Relaxed structures from a DFT study of N on O's site in amorphous In-Ga-Zn oxide (In:Ga:Zn = 2:1:3)

They can include metastable forms and reference structures, such as a clean host or a free molecule. Learned potentials proposed many of the starting structures, and made any amorphous part.

A periodic cell (Ga12In24NO89Zn36, charge +1), relaxed in r2SCAN:
162
Lattice="12.759 0 0 0 12.759 0 0 0 12.759" pbc="T T T"
O 9.961 3.647 0.071
O 3.104 4.574 0.163
O 7.292 4.689 0.233
Zn 9.328 0.25 0.407
O 5.67 0.518 0.368
Zn 10.428 5.567 0.605
Zn 1.377 11.637 0.625
Ga 12.106 9.262 0.673
Ga 8.319 3.307 0.836
Zn 11.544 2.729 0.863
O 5.489 6.899 0.898
Zn 6.57 11.551 0.902
O 10.864 10.624 0.973
In 1.128 4.981 1.072
O 0.93 9.883 1.254
O 5.383 10 1.332
Zn 1.814 1.921 1.428
Zn 2.186 8.527 1.445
O 11.404 7.81 1.503
O 11.894 4.693 1.638
O 5.293 3.411 1.806
Zn 6.184 5.227 1.78
Zn 9.472 8.042 1.83
O 1.157 0.21 1.985
O 9.157 6.161 1.993
O 1.54 6.765 2.2
In 5.83 1.416 2.303
Zn 5.415 8.288 2.254
O 9.165 12.505 2.252
O 8.057 2.485 2.477
O 1.665 3.59 2.622
Ga 10.147 11.026 2.641
O 11.396 2.075 2.784
O 6.068 12.112 2.81
O 3.688 1.449 2.89
Zn 4.566 10.826 2.869
Zn 12.457 7.351 3.006
O 3.459 8.535 3.032
O 9.181 9.515 3.042
Zn 9.616 1.377 3.122
In 3.665 3.582 3.145
Zn 12.575 0.561 3.311
O 4.243 5.609 3.365
Ga 2.875 6.784 3.455
O 6.677 7.741 3.522
In 11.557 4.143 3.609
O 6.993 4.951 3.655
Ga 8.592 5.91 3.675
O 2.931 11.225 3.669
O 11.367 11.638 3.95
Ga 2.796 0.278 3.995
O 0.299 8.9 4.073
O 12.103 6.05 4.327
O 6.258 1.627 4.429
O 9.57 4.46 4.545
Zn 5.798 6.301 4.465
In 7.826 3.101 4.621
In 7.937 9.002 4.651
In 2.239 9.499 4.674
O 1.237 0.982 4.769
In 6.351 12.334 4.864
O 8.887 7.128 5.039
Ga 12.064 10.106 5.008
O 9.389 1.462 5.108
O 2.367 6.986 5.194
O 5.38 10.41 5.184
O 8.134 11.295 5.231
O 3.506 3.485 5.326
O 12.271 3.37 5.363
O 3.96 0.294 5.511
In 1.477 3.032 5.681
In 9.956 12.127 5.733
O 0.788 10.854 5.856
In 0.465 6.401 6.01
N 6.232 9.456 6.012
O 10.55 10.02 6.012
Zn 10.944 2.201 6.075
Zn 3.427 5.449 6.145
Zn 9.947 5.866 6.057
In 5.016 2.094 6.163
O 5.152 6.289 6.289
O 6.682 3.38 6.357
Zn 0.772 0.017 6.477
O 3.128 9.476 6.609
O 11.572 0.345 6.675
Zn 4.829 8.262 6.747
In 3.999 11.408 6.886
O 1.76 4.985 7.019
O 0.094 8.269 7.075
O 6.003 12.408 7.066
Zn 6.561 5.083 7.17
O 11.454 5.874 7.185
In 7.395 10.848 7.292
O 1.018 2.111 7.472
O 8.527 5.408 7.56
In 1.139 9.969 7.78
O 9.321 11.62 7.934
O 2.119 12.116 7.927
O 10.766 2.703 7.976
Zn 10.481 9.944 7.98
O 4.419 1.814 8.138
Ga 11.803 7.302 8.268
Zn 9.382 3.897 8.445
O 5.277 7.991 8.638
In 11.101 0.116 8.727
Ga 12.464 2.801 8.687
Zn 8.646 6.865 8.75
O 10.196 8.112 8.809
O 12.048 10.886 8.751
In 2.389 1.41 8.869
O 5.662 4.891 8.885
Zn 5.213 0.124 9.035
O 4.473 10.892 8.999
Zn 1.761 5.095 9.077
O 7.386 10.039 9.196
Ga 4.783 6.439 9.447
Zn 4.68 3.266 9.467
O 0.218 6.809 9.53
Ga 5.638 9.567 9.572
O 12.719 1.207 9.66
O 1.759 9.538 9.724
O 2.742 3.351 9.779
O 0.166 4.126 9.78
O 3.023 6.371 10.005
O 6.732 0.141 10.096
O 9.668 0.675 10.101
O 8.761 3.522 10.189
In 8.398 11.697 10.202
O 3.506 0.388 10.3
In 2.487 11.342 10.337
O 8.05 6.762 10.516
Zn 12.024 10.651 10.724
O 9.988 10.277 10.778
In 7.136 4.697 10.873
Zn 12.24 5.487 10.91
In 1.33 7.866 10.938
In 10.098 8.069 11.049
O 5.684 3.079 11.138
O 5.527 6.196 11.145
Ga 9.597 2.207 11.271
O 5.68 9.183 11.352
Zn 6.547 1.325 11.532
O 0.593 11.886 11.505
Zn 12.645 0.967 11.628
Zn 2.044 3.205 11.553
O 10.642 6.19 11.574
O 12.188 8.876 11.599
O 0.961 6.091 12.083
In 6.854 7.615 12.106
In 3.759 6.354 12.249
Zn 3.923 0.316 12.293
O 10.861 1.206 12.407
O 2.929 8.249 12.41
O 3.154 11.294 12.389
O 8.053 11.657 12.43
O 8.175 1.787 12.467
Zn 4.262 9.744 12.506
O 3.114 1.954 12.725
O 0.526 2.646 12.65
Zn 4.584 3.234 12.743
O 8.704 8.412 12.748
Zn 9.29 10.262 12.661

A periodic cell (Ga12In24NO89Zn36, charge +1), relaxed in HSE06:
162
Lattice="12.759 0 0 0 12.759 0 0 0 12.759" pbc="T T T"
Zn 4.579 3.239 -0.001
O 9.95 3.639 0.09
O 3.099 4.586 0.131
O 7.282 4.655 0.241
Zn 9.329 0.237 0.416
O 5.658 0.531 0.387
Zn 10.416 5.55 0.604
Zn 1.373 11.633 0.619
Ga 12.102 9.273 0.687
Ga 8.317 3.286 0.847
Zn 11.546 2.732 0.854
O 5.501 6.899 0.88
Zn 6.561 11.566 0.909
O 10.843 10.612 0.986
In 1.131 5.001 1.065
O 0.931 9.881 1.25
O 5.364 10.014 1.326
Zn 1.801 1.928 1.404
Zn 2.183 8.522 1.434
O 11.405 7.832 1.527
O 11.906 4.695 1.636
O 5.274 3.409 1.827
Zn 6.19 5.223 1.777
Zn 9.47 8.047 1.821
O 1.131 0.225 1.95
O 9.155 6.168 1.993
O 1.551 6.768 2.195
Zn 5.405 8.29 2.23
In 5.8 1.416 2.323
O 9.176 12.506 2.261
O 8.053 2.482 2.49
O 1.68 3.599 2.574
Ga 10.133 11.019 2.655
O 11.393 2.083 2.779
O 6.059 12.124 2.823
O 3.688 1.456 2.924
Zn 4.554 10.847 2.859
Zn 12.473 7.359 3.015
O 3.447 8.548 3.034
O 9.154 9.515 3.043
Zn 9.619 1.376 3.135
In 3.647 3.584 3.152
Zn 12.589 0.579 3.305
O 4.218 5.604 3.387
Ga 2.872 6.801 3.459
O 6.641 7.757 3.525
In 11.571 4.143 3.603
O 7.004 4.953 3.651
Ga 8.606 5.895 3.671
O 2.933 11.247 3.686
Ga 2.811 0.293 4.04
O 11.358 11.628 3.956
O 0.313 8.911 4.088
O 12.152 6.029 4.314
O 6.263 1.612 4.439
O 9.578 4.456 4.538
Zn 5.797 6.293 4.454
In 7.824 3.096 4.612
In 7.918 8.984 4.64
In 2.241 9.524 4.671
O 1.242 0.987 4.782
In 6.384 12.329 4.865
O 8.872 7.122 5.027
Ga 12.072 10.116 5.015
O 9.386 1.462 5.113
O 2.363 6.986 5.193
O 5.415 10.419 5.206
O 8.152 11.303 5.237
O 12.283 3.341 5.336
O 3.489 3.469 5.327
O 3.958 0.301 5.55
In 1.47 3.038 5.719
In 9.965 12.12 5.741
O 0.79 10.857 5.869
In 0.469 6.417 6.006
N 6.255 9.479 6.006
O 10.568 10.023 6.021
Zn 10.94 2.203 6.081
Zn 3.425 5.453 6.114
Zn 9.919 5.857 6.069
In 5.022 2.094 6.156
O 6.673 3.387 6.329
O 5.156 6.289 6.282
Zn 0.765 0.018 6.487
O 3.138 9.493 6.589
O 11.56 0.344 6.688
Zn 4.858 8.265 6.741
In 4.015 11.404 6.888
O 1.754 4.986 7
O 0.121 8.272 7.09
O 6.02 12.402 7.058
Zn 6.558 5.076 7.175
O 11.457 5.915 7.156
In 7.404 10.853 7.287
O 1.024 2.106 7.495
O 8.53 5.4 7.579
In 1.153 9.973 7.778
O 9.321 11.611 7.928
O 2.128 12.117 7.931
O 10.772 2.729 7.969
Zn 10.487 9.944 7.985
O 4.447 1.815 8.131
Ga 11.813 7.311 8.265
Zn 9.36 3.871 8.467
O 5.277 7.991 8.639
In 11.087 0.101 8.728
Ga 12.459 2.79 8.703
In 2.434 1.412 8.837
Zn 8.668 6.849 8.783
O 10.207 8.102 8.831
O 12.05 10.888 8.755
O 5.65 4.894 8.882
Zn 5.235 0.111 9.028
O 4.489 10.892 8.976
Zn 1.767 5.084 9.063
O 7.384 10.055 9.187
Ga 4.786 6.44 9.446
Zn 4.685 3.269 9.472
O 0.209 6.832 9.543
Ga 5.643 9.569 9.559
O 12.667 1.199 9.657
O 1.76 9.554 9.724
O 2.743 3.334 9.764
O 0.164 4.138 9.759
O 3.024 6.373 9.991
O 6.729 0.128 10.12
O 9.653 0.654 10.094
O 8.743 3.499 10.208
In 8.39 11.689 10.212
O 3.496 0.381 10.284
In 2.454 11.363 10.338
O 8.019 6.701 10.524
Zn 12.026 10.646 10.722
O 9.984 10.268 10.781
In 7.13 4.684 10.894
Zn 12.256 5.498 10.912
In 1.339 7.873 10.929
O 5.683 3.08 11.145
O 5.513 6.187 11.144
In 10.143 8.076 11.066
Ga 9.581 2.179 11.272
O 5.686 9.171 11.335
Zn 6.546 1.326 11.545
Zn 2.053 3.206 11.549
O 0.589 11.89 11.499
Zn 12.63 0.971 11.62
O 10.648 6.196 11.574
O 12.196 8.882 11.615
O 0.968 6.112 12.087
In 6.854 7.606 12.082
In 3.757 6.357 12.232
Zn 3.921 0.317 12.28
O 10.845 1.207 12.395
O 2.934 8.243 12.401
O 3.153 11.294 12.366
O 8.051 11.647 12.437
O 8.175 1.773 12.48
Zn 4.267 9.745 12.484
O 0.518 2.644 12.623
O 3.117 1.955 12.719
O 8.704 8.394 12.722
Zn 9.279 10.247 12.657

A periodic cell (Ga12In24NO89Zn36, net moment 1 μB), relaxed in r2SCAN:
162
Lattice="12.759 0 0 0 12.759 0 0 0 12.759" pbc="T T T"
O 9.986 3.592 0.043
O 3.234 2.1 0.185
Zn 4.623 3.457 0.154
O 7.281 4.652 0.207
Zn 9.215 0.239 0.462
O 5.601 0.48 0.495
Zn 10.541 5.495 0.548
Zn 1.255 11.582 0.605
O 3.37 4.888 0.652
Ga 12.051 9.211 0.66
Zn 11.572 2.637 0.788
Ga 8.348 3.316 0.837
O 10.859 10.609 0.962
Zn 6.462 11.492 0.98
In 1.265 4.939 1.102
O 0.937 9.767 1.127
O 5.997 7.059 1.243
O 5.282 9.943 1.304
Zn 2.243 8.452 1.381
Zn 1.815 1.873 1.531
O 12.016 4.592 1.543
O 11.416 7.724 1.477
Zn 6.321 5.245 1.809
Zn 9.475 7.929 1.799
O 1.102 0.152 1.947
O 9.244 6.02 1.93
O 5.372 3.409 2.005
O 1.569 6.754 2.205
O 9.084 12.478 2.301
In 5.717 1.325 2.415
O 8.168 2.543 2.498
Zn 5.662 8.429 2.52
Zn 4.226 10.76 2.65
Ga 10.091 10.995 2.606
O 11.466 2.008 2.731
O 1.674 3.548 2.713
O 5.805 11.957 2.924
O 3.629 1.398 3.014
Zn 12.482 7.329 2.993
O 3.466 8.572 3.006
O 9.212 9.429 2.994
Zn 9.674 1.368 3.079
In 3.69 3.577 3.26
Zn 12.609 0.486 3.353
In 11.74 4.035 3.55
Ga 2.908 6.836 3.462
Ga 8.845 5.707 3.643
O 7.108 5.034 3.69
O 4.177 5.59 3.802
O 2.839 11.18 3.792
O 11.283 11.649 3.925
O 0.206 8.944 3.995
Ga 2.836 0.225 4.187
O 12.235 5.945 4.247
O 6.459 8.194 4.235
O 6.314 1.482 4.441
Zn 5.95 6.336 4.522
In 7.848 3.012 4.605
O 9.695 4.29 4.562
O 1.25 0.93 4.842
In 2.119 9.424 4.762
O 9.198 7 4.887
In 8.43 8.953 4.9
Ga 11.955 10.111 4.947
In 6.123 12.101 4.962
O 9.389 1.426 5.056
O 2.288 7.154 5.166
O 8.015 11.149 5.186
O 12.329 3.281 5.348
O 3.591 3.291 5.414
O 4.05 0.12 5.659
In 1.535 3.029 5.736
In 9.828 12.142 5.672
O 10.373 9.896 5.844
O 0.557 10.893 5.893
In 0.46 6.388 5.992
Zn 10.899 2.227 6.059
Zn 3.525 5.603 6.051
Zn 9.944 5.716 6.143
In 5.187 1.978 6.23
O 6.748 3.375 6.338
O 5.515 10.302 6.263
O 5.294 6.316 6.385
Zn 0.633 0.021 6.539
Zn 5.744 8.301 6.636
O 11.453 0.359 6.661
O 2.753 9.54 6.726
O 1.863 4.996 6.889
O 12.698 8.227 7.026
N 7.727 8.521 7.009
O 6.394 0.03 7.053
In 3.806 11.258 7.101
Zn 6.656 5.062 7.193
O 11.521 5.763 7.188
In 7.389 10.85 7.27
O 0.972 2.11 7.518
O 8.556 5.487 7.607
In 0.93 9.927 7.789
O 9.322 11.586 7.778
O 10.669 2.773 7.93
Zn 10.36 9.843 7.866
O 2.019 12.205 8.001
O 4.527 1.827 8.241
Ga 11.754 7.216 8.274
Zn 8.284 7.324 8.441
Zn 9.36 4.003 8.515
O 5.223 8.178 8.627
In 10.883 0.058 8.688
In 2.495 1.449 8.741
Ga 12.35 2.744 8.685
O 11.892 10.827 8.715
Zn 5.576 0.215 8.811
O 10.22 8.09 8.819
Zn 1.781 5.025 8.958
O 5.789 4.958 8.966
O 7.196 10.287 9.228
O 4.354 11.148 9.178
Ga 4.885 6.563 9.385
Zn 4.688 3.38 9.527
O 0.255 6.823 9.512
Ga 5.49 9.723 9.623
O 12.376 1.173 9.664
O 0.174 4.111 9.665
O 3.093 6.295 9.748
O 1.671 9.616 9.731
O 2.763 3.377 9.778
O 9.423 0.656 10.057
O 8.693 3.527 10.22
O 6.463 0.102 10.406
O 7.97 6.896 10.385
In 2.28 11.471 10.357
In 8.205 11.724 10.398
O 2.772 0.703 10.64
Zn 11.797 10.609 10.684
Zn 12.323 5.441 10.85
O 9.812 10.268 10.762
In 7.125 4.811 10.854
In 9.93 7.927 10.96
In 1.151 8.011 10.953
O 5.612 3.203 11.234
O 5.41 6.316 11.214
Ga 9.495 2.161 11.255
Zn 2.078 2.617 11.423
O 5.67 9.296 11.38
O 10.721 6.126 11.525
O 0.39 11.758 11.528
Zn 12.51 0.837 11.59
O 12.024 8.835 11.58
Zn 6.385 1.459 11.687
In 3.381 6.187 11.866
O 1.151 6 11.999
In 6.777 7.684 12.153
O 2.879 8.207 12.288
Zn 3.828 0.357 12.411
O 10.735 1.123 12.376
O 3.089 11.327 12.389
O 8.102 1.778 12.507
Zn 4.157 9.721 12.457
O 0.555 2.419 12.603
O 7.988 11.573 12.574
O 8.72 8.341 12.739
Zn 9.28 10.19 12.666

A periodic cell (Ga12In24NO89Zn36, net moment 1 μB), relaxed in HSE06:
162
Lattice="12.759 0 0 0 12.759 0 0 0 12.759" pbc="T T T"
O 10 3.589 0.04
O 3.241 2.083 0.17
Zn 4.612 3.457 0.166
O 7.285 4.628 0.209
Zn 9.213 0.233 0.467
O 5.595 0.48 0.507
O 3.361 4.899 0.602
Zn 10.549 5.487 0.554
Zn 1.246 11.574 0.593
Ga 12.039 9.218 0.675
Zn 11.584 2.639 0.783
Ga 8.373 3.314 0.839
O 10.841 10.603 0.976
Zn 6.453 11.495 0.99
In 1.278 4.961 1.103
O 0.931 9.761 1.117
O 6.034 7.059 1.232
O 5.272 9.947 1.304
Zn 2.237 8.446 1.371
Zn 1.818 1.873 1.513
O 12.038 4.596 1.55
O 11.414 7.74 1.501
Zn 6.348 5.239 1.807
Zn 9.471 7.93 1.795
O 1.089 0.156 1.922
O 9.25 6.019 1.938
O 5.349 3.398 2.027
O 1.578 6.758 2.211
O 9.096 12.487 2.307
In 5.644 1.305 2.425
O 8.225 2.588 2.512
Zn 5.689 8.427 2.501
Ga 10.078 10.994 2.616
O 11.477 2.018 2.729
O 1.705 3.558 2.671
Zn 4.219 10.735 2.677
O 5.78 11.95 2.945
O 3.6 1.389 3.028
Zn 12.488 7.333 3.007
O 3.461 8.581 3.002
O 9.192 9.434 2.996
Zn 9.689 1.374 3.09
Zn 12.623 0.496 3.345
In 3.682 3.575 3.284
In 11.74 4.04 3.549
Ga 2.904 6.858 3.473
Ga 8.846 5.703 3.645
O 7.108 5.044 3.69
O 4.142 5.591 3.845
O 2.826 11.178 3.812
O 11.268 11.646 3.933
O 0.199 8.958 4.006
Ga 2.837 0.217 4.215
O 12.264 5.934 4.248
O 6.463 8.198 4.231
O 6.309 1.479 4.42
Zn 5.951 6.342 4.528
In 7.846 3.007 4.589
O 9.698 4.295 4.565
In 2.095 9.439 4.77
O 1.252 0.919 4.855
O 9.185 7.001 4.881
In 8.429 8.953 4.9
Ga 11.943 10.119 4.954
In 6.134 12.105 4.965
O 9.386 1.425 5.061
O 2.271 7.187 5.167
O 8.016 11.153 5.19
O 12.345 3.26 5.322
O 3.574 3.233 5.407
O 4.064 0.105 5.667
In 9.826 12.146 5.673
In 1.532 3.024 5.755
O 10.365 9.893 5.842
O 0.537 10.887 5.912
Zn 3.515 5.665 6.041
In 0.455 6.397 5.994
Zn 10.9 2.232 6.062
Zn 9.936 5.72 6.144
In 5.192 1.966 6.219
O 6.736 3.369 6.303
O 5.526 10.315 6.277
O 5.304 6.321 6.392
Zn 0.624 0.016 6.546
O 11.441 0.361 6.67
Zn 5.756 8.308 6.653
O 2.739 9.559 6.721
O 1.867 5.006 6.862
O 6.41 0.045 7.039
O 12.708 8.228 7.037
N 7.746 8.519 7.014
In 3.808 11.249 7.102
Zn 6.654 5.038 7.196
O 11.523 5.793 7.176
In 7.389 10.873 7.264
O 0.985 2.117 7.534
O 8.555 5.472 7.608
In 0.925 9.924 7.792
O 9.322 11.59 7.757
O 10.683 2.804 7.92
Zn 10.352 9.841 7.863
O 2.03 12.21 7.996
O 4.539 1.823 8.228
Ga 11.763 7.223 8.281
Zn 9.352 3.992 8.534
Zn 8.308 7.302 8.452
O 5.233 8.171 8.639
In 10.87 0.049 8.684
In 2.519 1.441 8.723
Ga 12.352 2.745 8.689
O 11.882 10.829 8.714
Zn 5.593 0.214 8.805
O 10.227 8.085 8.836
Zn 1.802 4.999 8.941
O 5.806 4.95 8.978
O 7.197 10.312 9.212
O 4.367 11.145 9.161
Ga 4.905 6.554 9.389
Zn 4.696 3.371 9.533
O 0.253 6.856 9.529
O 0.175 4.128 9.641
Ga 5.502 9.726 9.613
O 12.336 1.177 9.657
O 3.117 6.264 9.728
O 1.652 9.629 9.734
O 2.769 3.353 9.762
O 9.416 0.638 10.054
O 8.684 3.515 10.234
O 6.471 0.11 10.407
O 7.971 6.875 10.403
In 2.256 11.476 10.354
In 8.196 11.721 10.413
O 2.764 0.691 10.616
Zn 11.784 10.602 10.681
Zn 12.345 5.455 10.847
O 9.796 10.263 10.761
In 7.12 4.796 10.869
In 9.929 7.912 10.969
In 1.129 8.037 10.971
O 5.613 3.198 11.242
O 5.409 6.315 11.216
Ga 9.49 2.144 11.257
Zn 2.085 2.596 11.414
O 5.68 9.287 11.366
O 10.737 6.133 11.533
O 0.381 11.759 11.518
Zn 12.495 0.838 11.579
O 12.013 8.843 11.598
Zn 6.397 1.459 11.699
In 3.368 6.201 11.835
O 1.152 6.027 12.006
In 6.78 7.679 12.139
O 2.873 8.21 12.273
Zn 3.832 0.344 12.39
O 10.725 1.123 12.369
Zn 4.166 9.72 12.442
O 3.086 11.32 12.361
O 8.11 1.777 12.519
O 0.553 2.409 12.58
O 7.985 11.568 12.581
O 8.718 8.335 12.729
Zn 9.275 10.183 12.659

A periodic cell (Ga12In24NO89Zn36, charge -1), relaxed in r2SCAN:
162
Lattice="12.759 0 0 0 12.759 0 0 0 12.759" pbc="T T T"
O 9.995 3.588 0.018
O 3.237 2.103 0.183
Zn 4.621 3.468 0.161
O 7.277 4.641 0.198
Zn 9.213 0.24 0.473
O 5.596 0.49 0.51
Zn 10.55 5.497 0.531
O 3.363 4.894 0.645
Zn 1.247 11.579 0.597
Ga 12.024 9.207 0.673
Zn 11.574 2.63 0.785
Ga 8.361 3.325 0.837
O 10.831 10.597 0.981
Zn 6.456 11.503 1.005
In 1.263 4.95 1.105
O 0.913 9.769 1.126
O 5.976 7.042 1.209
O 5.283 9.942 1.315
Zn 2.226 8.465 1.397
Zn 1.817 1.87 1.528
O 12.014 4.586 1.536
O 11.41 7.713 1.498
Zn 6.334 5.244 1.809
Zn 9.461 7.916 1.82
O 1.096 0.151 1.932
O 9.213 5.996 1.869
O 5.371 3.408 2.012
O 1.578 6.759 2.208
O 9.075 12.478 2.31
In 5.698 1.319 2.435
O 8.197 2.552 2.496
Zn 5.712 8.423 2.491
Ga 10.059 10.981 2.631
O 11.478 1.997 2.725
O 1.67 3.548 2.703
Zn 4.236 10.73 2.694
O 5.793 11.956 2.938
O 3.614 1.404 3.02
Zn 12.48 7.329 3.015
O 3.447 8.593 3.017
O 9.201 9.408 3.02
Zn 9.686 1.36 3.089
Zn 12.609 0.463 3.348
In 3.685 3.582 3.264
In 11.774 4.011 3.549
Ga 2.919 6.846 3.467
Ga 8.882 5.659 3.597
O 7.131 5.02 3.69
O 4.186 5.592 3.781
O 2.833 11.186 3.807
O 11.291 11.653 3.908
O 0.221 8.94 4.013
Ga 2.84 0.229 4.207
O 12.337 5.903 4.232
O 6.489 8.144 4.18
O 6.324 1.474 4.445
O 9.724 4.25 4.534
Zn 5.958 6.323 4.517
In 7.859 3.002 4.607
O 9.374 6.969 4.749
O 1.246 0.934 4.841
In 2.133 9.425 4.787
Ga 11.974 10.138 4.938
In 8.467 8.866 4.953
In 6.151 12.071 4.981
O 9.395 1.425 5.061
O 2.319 7.149 5.181
O 8.038 11.16 5.166
O 3.6 3.297 5.416
O 12.342 3.269 5.359
O 4.033 0.15 5.68
In 1.547 3.027 5.749
In 9.81 12.135 5.699
O 10.418 9.929 5.858
O 0.577 10.909 5.89
In 0.482 6.388 6.002
Zn 10.899 2.227 6.062
Zn 3.54 5.612 6.068
Zn 9.955 5.737 6.114
In 5.204 1.961 6.238
O 5.454 10.314 6.183
O 6.759 3.368 6.342
O 5.311 6.314 6.383
Zn 0.631 0.031 6.545
Zn 5.817 8.316 6.638
O 11.451 0.361 6.668
O 2.735 9.538 6.758
O 1.879 4.994 6.904
O 12.717 8.219 7.03
N 7.768 8.619 6.951
In 3.808 11.257 7.101
O 6.395 12.748 7.062
Zn 6.675 5.068 7.184
O 11.529 5.765 7.178
In 7.399 10.722 7.277
O 0.983 2.108 7.53
O 8.574 5.497 7.573
In 0.915 9.937 7.796
O 9.312 11.598 7.806
O 10.674 2.787 7.929
Zn 10.333 9.846 7.863
O 2.015 12.209 8.008
O 4.545 1.827 8.249
Ga 11.76 7.216 8.27
Zn 8.282 7.395 8.349
Zn 9.365 4.026 8.505
O 5.217 8.189 8.628
In 10.869 0.049 8.694
In 2.519 1.443 8.74
Ga 12.351 2.737 8.688
O 11.886 10.823 8.72
Zn 5.612 0.188 8.807
O 10.236 8.096 8.821
Zn 1.788 5.021 8.967
O 5.793 4.961 8.954
O 4.315 11.142 9.195
O 7.132 10.389 9.3
Ga 4.89 6.569 9.374
Zn 4.698 3.383 9.521
O 0.258 6.818 9.513
Ga 5.469 9.728 9.641
O 12.358 1.169 9.668
O 0.18 4.101 9.672
O 3.098 6.292 9.748
O 1.647 9.613 9.746
O 2.77 3.374 9.777
O 9.417 0.682 10.063
O 8.695 3.542 10.21
O 6.434 0.156 10.437
O 7.963 6.915 10.354
In 2.282 11.466 10.352
In 8.183 11.771 10.416
O 2.755 0.704 10.649
Zn 11.784 10.604 10.688
In 7.129 4.825 10.841
Zn 12.319 5.438 10.842
O 9.8 10.283 10.767
In 9.904 7.927 10.943
In 1.131 8.011 10.968
O 5.603 3.232 11.238
O 5.411 6.311 11.202
Ga 9.497 2.177 11.261
Zn 2.078 2.615 11.42
O 5.629 9.267 11.392
O 10.718 6.131 11.51
O 0.384 11.752 11.524
Zn 12.506 0.83 11.59
O 12.004 8.831 11.593
Zn 6.373 1.501 11.716
In 3.387 6.201 11.866
O 1.145 6.002 11.998
In 6.778 7.681 12.134
O 2.859 8.209 12.302
Zn 3.833 0.359 12.404
O 10.735 1.115 12.385
O 3.084 11.33 12.392
O 8.107 1.785 12.512
Zn 4.141 9.722 12.481
O 0.554 2.412 12.596
O 7.976 11.58 12.591
O 8.716 8.336 12.742
Zn 9.263 10.19 12.662

A periodic cell (Ga12In24NO89Zn36, charge -1), relaxed in HSE06:
162
Lattice="12.759 0 0 0 12.759 0 0 0 12.759" pbc="T T T"
O 10.012 3.584 0.013
O 3.244 2.084 0.172
Zn 4.605 3.468 0.176
O 7.287 4.621 0.2
Zn 9.213 0.234 0.478
O 5.59 0.49 0.523
Zn 10.56 5.49 0.536
O 3.354 4.907 0.597
Zn 1.242 11.571 0.581
Ga 12.011 9.213 0.685
Zn 11.589 2.629 0.78
Ga 8.389 3.325 0.839
O 10.809 10.587 0.995
Zn 6.447 11.506 1.017
In 1.276 4.971 1.105
O 0.906 9.762 1.113
O 6.014 7.04 1.196
O 5.275 9.944 1.319
Zn 2.218 8.459 1.386
Zn 1.817 1.869 1.512
O 12.036 4.589 1.542
O 11.41 7.726 1.518
Zn 6.36 5.237 1.804
Zn 9.462 7.916 1.817
O 1.083 0.153 1.908
O 9.224 5.993 1.881
O 5.346 3.396 2.034
O 1.585 6.762 2.213
O 9.086 12.486 2.317
In 5.624 1.298 2.445
O 8.258 2.601 2.51
Zn 5.755 8.422 2.466
Ga 10.043 10.979 2.643
O 11.492 2.008 2.724
O 1.699 3.558 2.664
Zn 4.229 10.699 2.725
O 3.583 1.396 3.034
Zn 12.486 7.335 3.028
O 3.431 8.605 3.018
O 9.185 9.409 3.028
O 5.764 11.949 2.959
Zn 9.702 1.367 3.1
Zn 12.621 0.466 3.34
In 3.676 3.578 3.289
In 11.774 4.017 3.547
Ga 2.912 6.867 3.477
Ga 8.881 5.653 3.601
O 7.128 5.028 3.688
O 4.147 5.591 3.83
O 2.82 11.185 3.828
O 11.278 11.653 3.914
O 0.21 8.957 4.019
Ga 2.839 0.221 4.234
O 12.35 5.897 4.235
O 6.491 8.144 4.173
O 6.32 1.471 4.422
O 9.727 4.255 4.54
Zn 5.956 6.328 4.522
In 7.856 2.994 4.591
O 9.353 6.964 4.755
In 2.107 9.439 4.792
O 1.246 0.922 4.855
Ga 11.961 10.148 4.944
In 8.465 8.862 4.957
In 6.161 12.073 4.987
O 9.393 1.427 5.067
O 2.295 7.179 5.18
O 8.041 11.172 5.167
O 12.358 3.253 5.335
O 3.582 3.236 5.409
O 4.047 0.135 5.688
In 9.806 12.142 5.703
In 1.545 3.019 5.768
O 10.41 9.932 5.856
O 0.557 10.902 5.908
In 0.475 6.391 6.004
Zn 10.9 2.234 6.066
Zn 3.532 5.669 6.052
Zn 9.95 5.729 6.115
In 5.209 1.946 6.227
O 5.464 10.328 6.197
O 6.745 3.363 6.306
O 5.321 6.317 6.392
Zn 0.622 0.024 6.554
O 11.439 0.366 6.678
Zn 5.836 8.32 6.658
O 2.721 9.557 6.75
O 1.885 5.002 6.876
O 6.413 0.001 7.047
O 12.726 8.216 7.037
N 7.787 8.639 6.954
In 3.811 11.248 7.103
Zn 6.672 5.042 7.189
O 11.531 5.791 7.17
In 7.408 10.729 7.269
O 0.997 2.115 7.548
O 8.57 5.488 7.578
In 0.91 9.929 7.798
O 9.311 11.605 7.789
O 10.688 2.827 7.919
Zn 10.322 9.845 7.859
O 2.027 12.216 8.002
O 4.56 1.823 8.237
Ga 11.766 7.224 8.275
Zn 8.303 7.388 8.341
Zn 9.361 4.023 8.529
O 5.235 8.182 8.642
In 10.856 0.038 8.691
In 2.546 1.433 8.722
Ga 12.352 2.738 8.691
O 11.878 10.823 8.717
Zn 5.644 0.19 8.798
O 10.24 8.09 8.836
Zn 1.811 4.993 8.948
O 5.811 4.953 8.967
O 4.313 11.135 9.184
O 7.114 10.436 9.285
Ga 4.91 6.56 9.376
Zn 4.71 3.37 9.528
O 0.252 6.851 9.528
O 0.183 4.119 9.646
Ga 5.474 9.734 9.635
O 12.317 1.175 9.66
O 3.122 6.263 9.727
O 1.627 9.623 9.746
O 2.78 3.35 9.763
O 9.411 0.668 10.063
O 8.686 3.532 10.227
In 2.269 11.468 10.343
O 6.439 0.172 10.442
O 7.964 6.898 10.369
In 8.173 11.773 10.432
O 2.747 0.694 10.625
Zn 11.774 10.594 10.681
Zn 12.342 5.452 10.839
O 9.783 10.282 10.762
In 7.124 4.814 10.857
In 9.901 7.908 10.95
In 1.108 8.037 10.983
O 5.409 6.311 11.204
Ga 9.494 2.161 11.264
O 5.604 3.232 11.251
Zn 2.088 2.587 11.41
O 5.644 9.263 11.382
O 10.732 6.133 11.515
O 0.378 11.752 11.511
Zn 12.493 0.828 11.578
O 11.99 8.836 11.609
Zn 6.385 1.507 11.733
In 3.374 6.214 11.834
O 1.146 6.028 12.005
In 6.783 7.677 12.117
O 2.856 8.212 12.287
Zn 3.838 0.344 12.384
O 10.726 1.114 12.379
O 3.083 11.321 12.362
O 8.116 1.785 12.527
Zn 4.154 9.719 12.469
O 0.554 2.402 12.573
O 7.973 11.575 12.598
O 8.716 8.328 12.733
Zn 9.259 10.181 12.651
